Relaxed point defects in Ac2AlP3 (Pnma)

Each is one defect in a periodic cell, named by the atoms that it adds and removes. Nearby atoms may have rearranged, and its site needn't be the most stable one. Unless it was free, the lattice is the bulk crystal's, which may come from another functional.

P in place of one Ac atom (Ac23Al12P37, charge -2), loosely relaxed in r2SCAN:
72
Lattice="-11.8575 0 0 0 0 -12.4471 0 -12.5792 0" pbc="T T T"
Ac -3.899 -11.534 -12.283
Ac -3.873 -7.337 -12.283
Ac -3.878 -3.15 -12.283
P -10.299 -7.307 -11.829
P -10.29 -3.167 -11.831
P -10.277 -11.528 -11.721
P -6.592 -7.299 -10.757
P -6.595 -3.184 -10.758
P -6.622 -11.534 -10.689
Ac -0.11 -9.432 -10.251
Ac -0.091 -5.235 -10.298
Ac -0.11 -1.047 -10.248
P -3.326 -9.41 -9.979
Al -8.828 -7.32 -10.003
P -3.257 -5.242 -9.956
Al -8.83 -3.161 -9.999
P -3.315 -1.08 -9.969
Al -8.852 -11.535 -9.853
Al -2.925 -11.527 -8.785
P -9.18 -9.354 -8.792
P -9.184 -1.125 -8.782
Al -2.903 -7.341 -8.73
P -9.21 -5.238 -8.739
Al -2.905 -3.148 -8.73
Ac -6.078 -9.432 -8.388
Ac -6.037 -5.241 -8.427
Ac -6.076 -1.057 -8.387
P -0.73 -11.527 -8.055
P -0.675 -7.345 -7.965
P -0.679 -3.148 -7.96
P -4.362 -11.536 -6.923
P -4.348 -7.338 -6.905
P -4.347 -3.159 -6.9
Ac -9.737 -7.45 -6.419
Ac -9.737 -3.04 -6.424
Ac -2.065 -9.475 -6.115
Ac -2.025 -5.244 -6.059
Ac -2.067 -1.007 -6.119
P -7.498 -5.24 -5.616
P -7.421 -9.381 -5.543
P -7.416 -1.094 -5.54
P -10.367 -11.525 -5.279
P -11.179 -5.233 -4.52
P -11.198 -0.843 -4.451
P -11.202 -9.631 -4.442
Ac -5.813 -11.528 -4.113
Ac -5.809 -7.317 -4.078
Ac -5.807 -3.171 -4.079
Al -8.898 -9.586 -3.775
Al -8.944 -5.24 -3.777
Al -8.893 -0.908 -3.77
P -2.613 -11.534 -3.732
P -2.609 -7.354 -3.743
P -2.607 -3.129 -3.744
P -8.616 -7.339 -2.597
P -8.606 -3.133 -2.594
Al -3.009 -9.441 -2.504
Al -2.988 -5.241 -2.515
Al -3.009 -1.039 -2.504
P -8.494 -11.531 -2.377
Ac -11.727 -7.353 -2.164
Ac -11.72 -3.132 -2.164
Ac -11.695 -11.53 -2.04
P -5.218 -5.24 -1.752
P -5.24 -1.056 -1.751
P -5.241 -9.421 -1.75
P -1.583 -9.428 -0.654
P -1.546 -5.241 -0.689
P -1.582 -1.057 -0.654
Ac -7.986 -5.242 -0.261
Ac -8 -9.426 -0.166
Ac -7.999 -1.053 -0.167

P in place of one Ac atom (Ac23Al12P37, charge +1, atomic moments summing to 0.5 μB), relaxed in r2SCAN:
72
Lattice="-11.8575 0 0 0 0 -12.4471 0 -12.5792 0" pbc="T T T"
Ac -3.879 -11.546 -12.316
Ac -3.856 -7.351 -12.274
Ac -3.856 -3.165 -12.272
P -10.189 -11.544 -11.863
P -10.26 -7.349 -11.786
P -10.261 -3.156 -11.787
P -6.574 -11.545 -10.706
P -6.594 -7.337 -10.7
P -6.594 -3.174 -10.69
Ac -0.095 -9.45 -10.305
Ac -0.11 -5.247 -10.283
Ac -0.094 -1.055 -10.302
Al -8.801 -11.545 -9.964
P -3.247 -9.429 -9.962
Al -8.824 -7.348 -9.953
Al -8.826 -3.159 -9.951
P -3.244 -1.077 -9.958
P -3.276 -5.252 -9.925
Al -2.905 -11.54 -8.735
P -9.18 -9.44 -8.697
Al -2.912 -7.347 -8.714
P -9.218 -5.251 -8.718
Al -2.91 -3.162 -8.713
P -9.179 -1.064 -8.693
Ac -5.982 -9.455 -8.433
Ac -6.04 -5.264 -8.37
Ac -5.981 -1.044 -8.429
P -0.67 -11.545 -7.997
P -0.68 -7.363 -7.967
P -0.678 -3.152 -7.963
P -4.341 -11.543 -6.902
P -4.366 -7.369 -6.877
P -4.371 -3.149 -6.881
Ac -9.886 -11.543 -6.441
Ac -9.897 -7.321 -6.438
Ac -9.901 -3.189 -6.429
Ac -2.118 -9.468 -6.046
Ac -2.081 -5.252 -6.044
Ac -2.12 -1.038 -6.049
P -7.48 -5.253 -5.554
P -7.454 -9.738 -5.455
P -7.438 -0.757 -5.45
P -11.203 -9.442 -4.497
P -11.194 -5.253 -4.5
P -11.196 -1.061 -4.495
P -6.813 -11.532 -4.279
Ac -5.78 -7.442 -4
Ac -5.777 -3.072 -3.995
Al -8.957 -5.256 -3.762
P -2.6 -11.543 -3.732
Al -9.028 -9.383 -3.714
P -2.641 -7.354 -3.719
P -2.64 -3.149 -3.72
Al -9.018 -1.121 -3.715
P -8.344 -11.541 -2.616
Al -3.053 -9.479 -2.507
P -8.582 -7.348 -2.531
Al -3.023 -5.251 -2.498
P -8.581 -3.16 -2.533
Al -3.056 -1.024 -2.509
Ac -11.753 -11.541 -2.204
Ac -11.759 -7.346 -2.155
Ac -11.76 -3.164 -2.153
P -5.256 -5.252 -1.76
P -5.239 -9.404 -1.665
P -5.24 -1.098 -1.662
P -1.554 -9.458 -0.689
P -1.567 -5.256 -0.667
P -1.554 -1.045 -0.691
Ac -7.895 -9.412 -0.177
Ac -7.964 -5.25 -0.177
Ac -7.89 -1.091 -0.176

P in place of one Al atom (Ac24Al11P37, charge +2), loosely relaxed in r2SCAN:
72
Lattice="-11.8575 0 0 0 0 -12.4471 0 -12.5792 0" pbc="T T T"
Ac -3.809 -11.533 -12.302
Ac -3.872 -7.337 -12.272
Ac -3.867 -3.155 -12.272
P -10.285 -7.372 -11.778
P -10.283 -3.107 -11.777
P -10.162 -11.526 -11.673
P -6.587 -7.373 -10.692
P -6.583 -3.129 -10.696
P -6.742 -11.538 -10.643
Ac -0.171 -9.428 -10.254
Ac -0.111 -5.236 -10.284
Ac -0.167 -1.055 -10.254
P -8.808 -11.537 -10.016
Al -8.811 -7.347 -9.997
Al -8.806 -3.151 -10.001
P -3.315 -9.45 -9.948
P -3.277 -5.243 -9.939
P -3.314 -1.033 -9.947
P -9.187 -9.624 -8.8
P -9.207 -5.241 -8.756
P -9.181 -0.849 -8.805
Al -2.912 -11.531 -8.706
Al -2.903 -7.341 -8.718
Al -2.898 -3.144 -8.72
Ac -6.034 -5.241 -8.396
Ac -6.018 -9.426 -8.325
Ac -6.02 -1.065 -8.326
P -0.683 -11.535 -7.966
P -0.659 -7.355 -7.975
P -0.656 -3.129 -7.975
P -4.353 -11.538 -6.867
P -4.334 -7.335 -6.875
P -4.331 -3.155 -6.878
Ac -9.817 -11.532 -6.373
Ac -9.828 -7.319 -6.383
Ac -9.83 -3.166 -6.385
Ac -2.055 -9.434 -6.038
Ac -2.048 -5.241 -6.042
Ac -2.05 -1.055 -6.037
P -7.531 -9.421 -5.564
P -7.511 -5.241 -5.568
P -7.531 -1.057 -5.563
P -11.191 -9.416 -4.488
P -11.169 -5.237 -4.505
P -11.191 -1.066 -4.493
Ac -5.821 -11.528 -4.04
Ac -5.808 -7.338 -4.042
Ac -5.81 -3.149 -4.044
P -2.657 -11.53 -3.715
Al -8.969 -9.424 -3.727
P -2.643 -7.335 -3.707
Al -8.946 -5.243 -3.732
P -2.646 -3.145 -3.704
Al -8.971 -1.064 -3.726
P -8.601 -11.534 -2.491
Al -3.017 -9.425 -2.491
P -8.574 -7.332 -2.496
Al -3.025 -5.24 -2.481
P -8.574 -3.154 -2.495
Al -3.013 -1.051 -2.487
Ac -11.767 -11.541 -2.254
Ac -11.746 -7.332 -2.165
Ac -11.748 -3.15 -2.164
P -5.244 -9.439 -1.719
P -5.257 -5.236 -1.728
P -5.241 -1.034 -1.719
P -1.548 -9.46 -0.667
P -1.568 -5.245 -0.658
P -1.546 -1.02 -0.66
Ac -7.949 -9.388 -0.226
Ac -7.961 -5.242 -0.181
Ac -7.952 -1.094 -0.223

P in place of one Al atom (Ac24Al11P37, charge +1, atomic moments summing to 0.4 μB), loosely relaxed in r2SCAN:
72
Lattice="-11.8575 0 0 0 0 -12.4471 0 -12.5792 0" pbc="T T T"
Ac -3.811 -11.534 -12.298
Ac -3.881 -7.334 -12.273
Ac -3.879 -3.155 -12.273
P -10.28 -7.352 -11.79
P -10.28 -3.131 -11.785
P -10.157 -11.534 -11.625
P -6.592 -7.352 -10.709
P -6.59 -3.145 -10.71
P -6.759 -11.54 -10.615
Ac -0.139 -9.407 -10.252
Ac -0.106 -5.249 -10.292
Ac -0.141 -1.067 -10.252
Al -8.826 -7.321 -9.959
Al -8.822 -3.172 -9.959
P -3.309 -1.036 -9.951
P -8.824 -11.541 -9.931
P -3.311 -9.447 -9.949
P -3.28 -5.241 -9.945
P -9.176 -9.471 -8.793
P -9.175 -1.009 -8.798
Al -2.913 -11.531 -8.711
Al -2.908 -7.336 -8.718
P -9.202 -5.242 -8.747
Al -2.907 -3.147 -8.716
Ac -6.044 -5.239 -8.4
Ac -6.037 -9.414 -8.336
Ac -6.034 -1.076 -8.34
P -0.678 -11.532 -7.975
P -0.674 -7.35 -7.968
P -0.672 -3.139 -7.972
P -4.353 -11.538 -6.874
P -4.342 -7.335 -6.878
P -4.342 -3.157 -6.878
Ac -9.795 -11.526 -6.463
Ac -9.805 -7.332 -6.424
Ac -9.801 -3.152 -6.424
Ac -2.054 -9.434 -6.04
Ac -2.045 -5.243 -6.043
Ac -2.052 -1.053 -6.043
P -7.514 -9.436 -5.558
P -7.495 -5.24 -5.565
P -7.513 -1.035 -5.562
P -11.182 -9.436 -4.512
P -11.17 -5.241 -4.513
P -11.181 -1.046 -4.514
Ac -5.825 -11.524 -4.035
Ac -5.814 -7.341 -4.046
Ac -5.817 -3.145 -4.047
P -2.659 -11.532 -3.712
Al -8.967 -9.444 -3.731
P -2.646 -7.343 -3.707
Al -8.95 -5.243 -3.743
P -2.646 -3.141 -3.71
Al -8.966 -1.045 -3.734
P -8.596 -11.533 -2.471
Al -3.021 -9.428 -2.481
P -8.572 -7.34 -2.51
Al -3.023 -5.24 -2.485
P -8.575 -3.141 -2.51
Al -3.017 -1.053 -2.482
Ac -11.758 -11.531 -2.263
Ac -11.736 -7.336 -2.175
Ac -11.739 -3.155 -2.176
P -5.248 -9.441 -1.705
P -5.255 -5.236 -1.735
P -5.245 -1.032 -1.71
P -1.542 -9.463 -0.666
P -1.567 -5.245 -0.666
P -1.539 -1.021 -0.665
Ac -7.98 -9.393 -0.172
Ac -7.971 -5.241 -0.177
Ac -7.976 -1.088 -0.173

Ac in place of one P atom (Ac25Al12P35, charge +4), loosely relaxed in r2SCAN:
72
Lattice="-11.8575 0 0 0 0 -12.4471 0 -12.5792 0" pbc="T T T"
Ac -3.798 -11.536 -12.203
Ac -3.813 -7.321 -12.245
Ac -3.81 -3.168 -12.241
P -10.281 -7.556 -11.767
P -10.279 -2.945 -11.77
P -6.619 -11.535 -10.705
P -6.533 -7.332 -10.679
P -6.533 -3.169 -10.678
Ac -0.071 -5.244 -10.347
Al -8.881 -11.527 -9.967
Al -8.787 -7.387 -9.973
P -3.271 -5.243 -9.971
Al -8.787 -3.105 -9.975
P -3.249 -9.412 -9.894
Ac -0.15 -9.305 -9.892
Ac -0.154 -1.188 -9.906
P -3.257 -1.075 -9.895
P -9.176 -5.245 -8.863
Al -2.917 -11.534 -8.685
P -9.157 -9.426 -8.675
Al -2.933 -7.272 -8.693
Al -2.934 -3.216 -8.692
P -9.162 -1.062 -8.689
Ac -6.029 -9.439 -8.361
Ac -6.032 -5.247 -8.37
Ac -6.033 -1.051 -8.365
P -0.691 -11.54 -7.891
P -0.689 -7.245 -7.921
P -0.689 -3.241 -7.918
P -4.387 -11.539 -6.872
P -4.352 -7.317 -6.847
P -4.353 -3.18 -6.848
Ac -9.711 -11.532 -6.476
Ac -9.735 -7.266 -6.441
Ac -9.733 -3.217 -6.441
Ac -2.17 -9.375 -6.087
Ac -2.17 -1.113 -6.087
Ac -2.044 -5.245 -5.929
P -7.466 -5.235 -5.552
P -7.532 -9.444 -5.469
P -7.533 -1.03 -5.472
P -11.166 -9.288 -4.68
P -11.162 -1.194 -4.678
P -11.148 -5.246 -4.471
Ac -5.953 -11.528 -4.009
Ac -5.809 -7.332 -4.018
Ac -5.809 -3.149 -4.018
P -2.935 -11.534 -3.84
Al -9.022 -9.374 -3.686
Al -8.923 -5.245 -3.717
Al -9.022 -1.112 -3.687
P -2.635 -7.361 -3.636
P -2.634 -3.123 -3.639
Ac -0.203 -11.532 -3.115
Al -2.976 -9.447 -2.468
P -8.549 -7.32 -2.465
P -8.551 -3.161 -2.464
Al -2.975 -1.036 -2.467
Al -3.012 -5.239 -2.439
P -8.896 -11.532 -2.262
Ac -11.697 -7.339 -2.17
Ac -11.692 -3.149 -2.169
P -5.16 -9.458 -1.675
P -5.236 -5.236 -1.676
P -5.16 -1.018 -1.676
P -1.365 -9.612 -0.716
P -1.509 -5.246 -0.654
P -1.37 -0.885 -0.703
Ac -7.694 -9.322 -0.152
Ac -7.691 -1.168 -0.154
Ac -11.019 -11.533 -0.084
Ac -7.961 -5.243 -0.135

Ac in place of one P atom (Ac25Al12P35, charge +6), relaxed in r2SCAN:
72
Lattice="-11.8575 0 0 0 0 -12.4471 0 -12.5792 0" pbc="T T T"
Ac -10.984 -11.473 -12.374
Ac -3.815 -7.315 -12.255
Ac -3.738 -11.535 -12.242
Ac -3.83 -3.18 -12.25
P -10.284 -7.609 -11.767
P -10.276 -2.936 -11.764
P -6.59 -11.536 -10.794
P -6.519 -7.334 -10.664
P -6.522 -3.167 -10.67
Ac -0.065 -5.254 -10.358
Al -8.771 -7.387 -10.005
P -3.283 -5.245 -9.981
Al -8.77 -3.128 -10.003
P -3.315 -9.413 -9.885
Ac -0.284 -9.212 -9.88
Ac -0.269 -1.274 -9.923
P -3.313 -1.075 -9.889
Al -8.575 -11.537 -9.735
P -9.184 -5.257 -8.875
P -9.228 -9.505 -8.775
P -9.23 -0.992 -8.787
Al -2.939 -11.535 -8.687
Al -2.97 -7.252 -8.684
Al -2.964 -3.236 -8.688
Ac -6.038 -5.249 -8.362
Ac -6.016 -9.408 -8.318
Ac -6.015 -1.089 -8.322
P -0.698 -11.544 -7.96
P -0.721 -7.215 -7.899
P -0.714 -3.274 -7.916
P -4.388 -11.541 -6.854
P -4.36 -7.312 -6.827
P -4.357 -3.188 -6.829
Ac -9.768 -11.533 -6.451
Ac -9.763 -7.254 -6.437
Ac -9.763 -3.231 -6.444
Ac -2.161 -9.37 -6.075
Ac -2.156 -1.119 -6.081
Ac -2.062 -5.241 -5.904
P -7.477 -5.235 -5.568
P -7.572 -9.463 -5.51
P -7.573 -1.022 -5.511
P -11.184 -9.273 -4.667
P -11.174 -1.207 -4.678
P -11.145 -5.237 -4.489
Ac -5.938 -11.531 -4.017
Ac -5.807 -7.33 -4.03
Ac -5.806 -3.148 -4.027
P -2.92 -11.533 -3.823
Al -9.037 -9.365 -3.695
Al -8.921 -5.238 -3.732
Al -9.035 -1.123 -3.697
P -2.623 -7.359 -3.629
P -2.62 -3.116 -3.627
Ac -0.159 -11.542 -3.087
Al -2.938 -9.438 -2.467
P -8.551 -7.317 -2.486
P -8.548 -3.165 -2.48
Al -2.939 -1.042 -2.459
Al -3.006 -5.236 -2.433
P -8.924 -11.526 -2.214
Ac -11.683 -7.323 -2.167
Ac -11.68 -3.159 -2.162
P -5.129 -9.462 -1.698
P -5.24 -5.237 -1.69
P -5.132 -1.015 -1.691
P -1.327 -9.61 -0.678
P -1.294 -0.838 -0.684
P -1.505 -5.238 -0.647
Ac -7.64 -9.273 -0.212
Ac -7.664 -1.213 -0.206
Ac -7.946 -5.248 -0.149

Ac in place of one P atom (Ac25Al12P35, charge +5, atomic moments summing to 0.4 μB), loosely relaxed in r2SCAN:
72
Lattice="-11.8575 0 0 0 0 -12.4471 0 -12.5792 0" pbc="T T T"
Ac -3.769 -11.537 -12.22
Ac -3.809 -7.318 -12.249
Ac -3.815 -3.176 -12.245
P -10.282 -7.584 -11.77
P -10.28 -2.93 -11.767
P -6.619 -11.537 -10.753
P -6.529 -7.336 -10.676
P -6.531 -3.164 -10.677
Ac -0.068 -5.249 -10.353
Al -8.782 -7.389 -9.987
P -3.274 -5.245 -9.978
Al -8.782 -3.111 -9.987
Al -8.749 -11.53 -9.854
P -3.278 -9.415 -9.891
Ac -0.209 -9.26 -9.882
Ac -0.205 -1.222 -9.908
P -3.28 -1.076 -9.891
P -9.177 -5.249 -8.871
Al -2.924 -11.535 -8.689
P -9.187 -9.456 -8.707
Al -2.946 -7.266 -8.693
Al -2.948 -3.226 -8.692
P -9.192 -1.031 -8.722
Ac -6.032 -5.246 -8.37
Ac -6.023 -9.426 -8.34
Ac -6.025 -1.066 -8.343
P -0.692 -11.54 -7.922
P -0.7 -7.234 -7.913
P -0.699 -3.252 -7.921
P -4.389 -11.54 -6.869
P -4.353 -7.315 -6.842
P -4.354 -3.183 -6.84
Ac -9.736 -11.532 -6.457
Ac -9.746 -7.261 -6.435
Ac -9.745 -3.225 -6.438
Ac -2.168 -9.374 -6.084
Ac -2.169 -1.114 -6.085
Ac -2.054 -5.242 -5.92
P -7.471 -5.237 -5.561
P -7.55 -9.452 -5.484
P -7.551 -1.029 -5.486
P -11.175 -9.284 -4.67
P -11.171 -1.197 -4.675
P -11.148 -5.24 -4.477
Ac -5.946 -11.531 -4.017
Ac -5.808 -7.331 -4.026
Ac -5.809 -3.152 -4.023
P -2.922 -11.533 -3.833
Al -9.03 -9.371 -3.686
Al -8.922 -5.242 -3.724
Al -9.031 -1.115 -3.688
P -2.631 -7.36 -3.634
P -2.629 -3.121 -3.633
Ac -0.182 -11.536 -3.097
Al -2.957 -9.441 -2.466
P -8.549 -7.318 -2.474
P -8.55 -3.165 -2.471
Al -2.956 -1.041 -2.463
Al -3.011 -5.239 -2.437
P -8.91 -11.531 -2.242
Ac -11.691 -7.339 -2.17
Ac -11.687 -3.146 -2.166
P -5.145 -9.461 -1.686
P -5.239 -5.238 -1.679
P -5.144 -1.018 -1.684
P -1.349 -9.616 -0.697
P -1.505 -5.242 -0.655
P -1.339 -0.862 -0.692
Ac -7.671 -9.296 -0.19
Ac -7.678 -1.192 -0.189
Ac -7.955 -5.244 -0.14
Ac -11.001 -11.515 -0.023
